Relaxed surfaces of Fe6CoAu2 (P4/nmm)

Miller indices refer to the conventional cell with roughly a = 2.9 Å, c = 28.3 Å. A slab's termination, or an adsorbate's site, needn't be the most stable one. Unless it was free, the lattice is the bulk crystal's, which may come from another functional.

A (001) slab (4 Au, 2 Co and 12 Fe atoms, net moment 36.6 μB), relaxed in r2SCAN:
18
Lattice="2.8459 0 0 0 2.8459 0 0 0 40.9206" pbc="T T F"
Au 0.711 0.711 7.139
Au 2.134 2.134 9.289
Fe 0.711 0.711 11.113
Fe 2.134 2.134 12.595
Fe 0.711 0.711 14.024
Fe 2.134 2.134 15.494
Co 0.711 0.711 16.888
Fe 2.134 2.134 18.287
Fe 0.711 0.711 19.751
Fe 2.134 2.134 21.169
Fe 0.711 0.711 22.634
Co 2.134 2.134 24.033
Fe 0.711 0.711 25.427
Fe 2.134 2.134 26.896
Fe 0.711 0.711 28.325
Fe 2.134 2.134 29.808
Au 0.711 0.711 31.631
Au 2.134 2.134 33.782

A (001) slab with F added as an adsorbate (20 Au, 10 Co, 1 F and 60 Fe atoms, net moment 183.4 μB), relaxed in r2SCAN with the first 45 atoms held:
91
Lattice="2.8459 5.6918 0 -5.6918 2.8459 0 0 0 40.9206" pbc="T T F"
Au -4.98 3.557 5.889
Au -2.134 3.557 5.889
Au 0.711 3.557 5.889
Au -2.134 6.403 5.889
Au 0.711 6.403 5.889
Au -3.557 2.134 8.039
Au -0.711 2.134 8.039
Au -3.557 4.98 8.039
Au -0.711 4.98 8.039
Au 2.134 4.98 8.039
Fe -4.98 3.557 9.863
Fe -2.134 3.557 9.863
Fe 0.711 3.557 9.863
Fe -2.134 6.403 9.863
Fe 0.711 6.403 9.863
Fe -3.557 2.134 11.345
Fe -0.711 2.134 11.345
Fe -3.557 4.98 11.345
Fe -0.711 4.98 11.345
Fe 2.134 4.98 11.345
Fe -4.98 3.557 12.774
Fe -2.134 3.557 12.774
Fe 0.711 3.557 12.774
Fe -2.134 6.403 12.774
Fe 0.711 6.403 12.774
Fe -3.557 2.134 14.244
Fe -0.711 2.134 14.244
Fe -3.557 4.98 14.244
Fe -0.711 4.98 14.244
Fe 2.134 4.98 14.244
Co -4.98 3.557 15.638
Co -2.134 3.557 15.638
Co 0.711 3.557 15.638
Co -2.134 6.403 15.638
Co 0.711 6.403 15.638
Fe -3.557 2.134 17.037
Fe -0.711 2.134 17.037
Fe -3.557 4.98 17.037
Fe -0.711 4.98 17.037
Fe 2.134 4.98 17.037
Fe -4.98 3.557 18.501
Fe -2.134 3.557 18.501
Fe 0.711 3.557 18.501
Fe -2.134 6.403 18.501
Fe 0.711 6.403 18.501
Fe -3.557 2.135 19.919
Fe -0.711 2.134 19.919
Fe -3.557 4.98 19.919
Fe -0.711 4.98 19.919
Fe 2.134 4.98 19.919
Fe -4.98 3.557 21.382
Fe -2.134 3.557 21.383
Fe 0.711 3.557 21.382
Fe -2.134 6.403 21.382
Fe 0.711 6.404 21.383
Co -3.557 2.135 22.782
Co -0.712 2.134 22.782
Co -3.557 4.98 22.781
Co -0.711 4.98 22.781
Co 2.134 4.98 22.781
Fe -4.98 3.557 24.176
Fe -2.134 3.558 24.177
Fe 0.712 3.557 24.176
Fe -2.135 6.404 24.176
Fe 0.712 6.403 24.177
Fe -3.556 2.134 25.646
Fe -0.713 2.134 25.646
Fe -3.557 4.978 25.644
Fe -0.711 4.98 25.645
Fe 2.134 4.983 25.644
Fe -4.98 3.557 27.079
Fe -2.136 3.556 27.081
Fe 0.714 3.56 27.07
Fe -2.137 6.401 27.07
Fe 0.713 6.405 27.081
Fe -0.711 4.98 28.55
Fe -3.574 2.132 28.554
Fe -0.695 2.137 28.554
Fe -3.561 4.993 28.558
Fe 2.138 4.968 28.558
Au -4.98 3.557 30.388
Au -2.14 3.567 30.359
Au 0.727 3.558 30.394
Au -2.15 6.403 30.394
Au 0.717 6.394 30.359
Au -3.537 2.047 32.509
Au -0.732 2.222 32.509
Au -3.57 4.789 32.549
Au -0.711 4.98 32.501
Au 2.147 5.171 32.549
F -3.557 6.403 34.056

A (001) slab with F added as an adsorbate (20 Au, 10 Co, 1 F and 60 Fe atoms, net moment 183.3 μB), relaxed in r2SCAN with the first 45 atoms held:
91
Lattice="2.8459 5.6918 0 -5.6918 2.8459 0 0 0 40.9206" pbc="T T F"
Au -4.98 3.557 5.889
Au -2.134 3.557 5.889
Au 0.711 3.557 5.889
Au -2.134 6.403 5.889
Au 0.711 6.403 5.889
Au -3.557 2.134 8.039
Au -0.711 2.134 8.039
Au -3.557 4.98 8.039
Au -0.711 4.98 8.039
Au 2.134 4.98 8.039
Fe -4.98 3.557 9.863
Fe -2.134 3.557 9.863
Fe 0.711 3.557 9.863
Fe -2.134 6.403 9.863
Fe 0.711 6.403 9.863
Fe -3.557 2.134 11.345
Fe -0.711 2.134 11.345
Fe -3.557 4.98 11.345
Fe -0.711 4.98 11.345
Fe 2.134 4.98 11.345
Fe -4.98 3.557 12.774
Fe -2.134 3.557 12.774
Fe 0.711 3.557 12.774
Fe -2.134 6.403 12.774
Fe 0.711 6.403 12.774
Fe -3.557 2.134 14.244
Fe -0.711 2.134 14.244
Fe -3.557 4.98 14.244
Fe -0.711 4.98 14.244
Fe 2.134 4.98 14.244
Co -4.98 3.557 15.638
Co -2.134 3.557 15.638
Co 0.711 3.557 15.638
Co -2.134 6.403 15.638
Co 0.711 6.403 15.638
Fe -3.557 2.134 17.037
Fe -0.711 2.134 17.037
Fe -3.557 4.98 17.037
Fe -0.711 4.98 17.037
Fe 2.134 4.98 17.037
Fe -4.98 3.557 18.501
Fe -2.134 3.557 18.501
Fe 0.711 3.557 18.501
Fe -2.134 6.403 18.501
Fe 0.711 6.403 18.501
Fe -3.557 2.134 19.919
Fe -0.712 2.134 19.919
Fe -3.557 4.98 19.919
Fe -0.711 4.98 19.919
Fe 2.134 4.98 19.919
Fe -4.98 3.557 21.382
Fe -2.134 3.557 21.383
Fe 0.711 3.557 21.383
Fe -2.134 6.403 21.383
Fe 0.712 6.403 21.383
Co -3.557 2.134 22.781
Co -0.712 2.134 22.781
Co -3.557 4.981 22.781
Co -0.711 4.98 22.781
Co 2.134 4.98 22.781
Fe -4.98 3.557 24.176
Fe -2.134 3.557 24.177
Fe 0.711 3.558 24.177
Fe -2.134 6.403 24.177
Fe 0.711 6.403 24.177
Fe -3.557 2.134 25.645
Fe -0.712 2.135 25.645
Fe -3.557 4.981 25.645
Fe -0.711 4.98 25.646
Fe 2.134 4.98 25.645
Fe -4.98 3.557 27.073
Fe -2.135 3.556 27.079
Fe 0.713 3.557 27.079
Fe -2.136 6.404 27.079
Fe 0.712 6.405 27.079
Fe -3.561 2.134 28.559
Fe -0.708 2.135 28.559
Fe -3.556 4.977 28.559
Fe -0.711 4.98 28.558
Fe 2.134 4.984 28.559
Au -4.98 3.557 30.375
Au -2.136 3.554 30.385
Au 0.715 3.556 30.385
Au -2.138 6.405 30.385
Au 0.713 6.406 30.385
Au -3.533 2.077 32.515
Au -0.736 2.192 32.515
Au -3.5 5.005 32.515
Au -0.711 4.98 32.545
Au 2.077 4.956 32.515
F -4.98 3.557 33.91

A (001) slab (20 Au, 10 Co and 60 Fe atoms, net moment 183.7 μB), relaxed in r2SCAN with the first 45 atoms held:
90
Lattice="2.8459 5.6918 0 -5.6918 2.8459 0 0 0 40.9206" pbc="T T F"
Au -4.98 3.557 5.889
Au -2.134 3.557 5.889
Au 0.711 3.557 5.889
Au -2.134 6.403 5.889
Au 0.711 6.403 5.889
Au -3.557 2.134 8.039
Au -0.711 2.134 8.039
Au -3.557 4.98 8.039
Au -0.711 4.98 8.039
Au 2.134 4.98 8.039
Fe -4.98 3.557 9.863
Fe -2.134 3.557 9.863
Fe 0.711 3.557 9.863
Fe -2.134 6.403 9.863
Fe 0.711 6.403 9.863
Fe -3.557 2.134 11.345
Fe -0.711 2.134 11.345
Fe -3.557 4.98 11.345
Fe -0.711 4.98 11.345
Fe 2.134 4.98 11.345
Fe -4.98 3.557 12.774
Fe -2.134 3.557 12.774
Fe 0.711 3.557 12.774
Fe -2.134 6.403 12.774
Fe 0.711 6.403 12.774
Fe -3.557 2.134 14.244
Fe -0.711 2.134 14.244
Fe -3.557 4.98 14.244
Fe -0.711 4.98 14.244
Fe 2.134 4.98 14.244
Co -4.98 3.557 15.638
Co -2.134 3.557 15.638
Co 0.711 3.557 15.638
Co -2.134 6.403 15.638
Co 0.711 6.403 15.638
Fe -3.557 2.134 17.037
Fe -0.711 2.134 17.037
Fe -3.557 4.98 17.037
Fe -0.711 4.98 17.037
Fe 2.134 4.98 17.037
Fe -4.98 3.557 18.501
Fe -2.134 3.557 18.501
Fe 0.711 3.557 18.501
Fe -2.134 6.403 18.501
Fe 0.711 6.403 18.501
Fe -3.557 2.135 19.923
Fe -0.711 2.135 19.923
Fe -3.557 4.98 19.923
Fe -0.711 4.98 19.923
Fe 2.134 4.98 19.923
Fe -4.98 3.558 21.389
Fe -2.134 3.558 21.389
Fe 0.711 3.558 21.389
Fe -2.134 6.403 21.389
Fe 0.711 6.404 21.389
Co -3.557 2.135 22.791
Co -0.711 2.135 22.791
Co -3.557 4.981 22.791
Co -0.712 4.981 22.791
Co 2.135 4.981 22.791
Fe -4.98 3.558 24.189
Fe -2.134 3.558 24.189
Fe 0.712 3.558 24.189
Fe -2.135 6.404 24.189
Fe 0.712 6.403 24.189
Fe -3.557 2.134 25.662
Fe -0.711 2.135 25.662
Fe -3.557 4.981 25.662
Fe -0.712 4.981 25.662
Fe 2.135 4.981 25.662
Fe -4.98 3.558 27.092
Fe -2.135 3.558 27.092
Fe 0.712 3.558 27.093
Fe -2.134 6.404 27.093
Fe 0.712 6.404 27.093
Fe -3.556 2.135 28.586
Fe -0.711 2.136 28.587
Fe -3.558 4.982 28.586
Fe -0.71 4.982 28.587
Fe 2.133 4.982 28.587
Au -4.978 3.558 30.423
Au -2.136 3.56 30.423
Au 0.71 3.559 30.423
Au -2.134 6.405 30.419
Au 0.714 6.405 30.423
Au -3.557 2.134 32.58
Au -0.711 2.135 32.579
Au -3.557 4.983 32.58
Au -0.712 4.983 32.579
Au 2.135 4.98 32.579
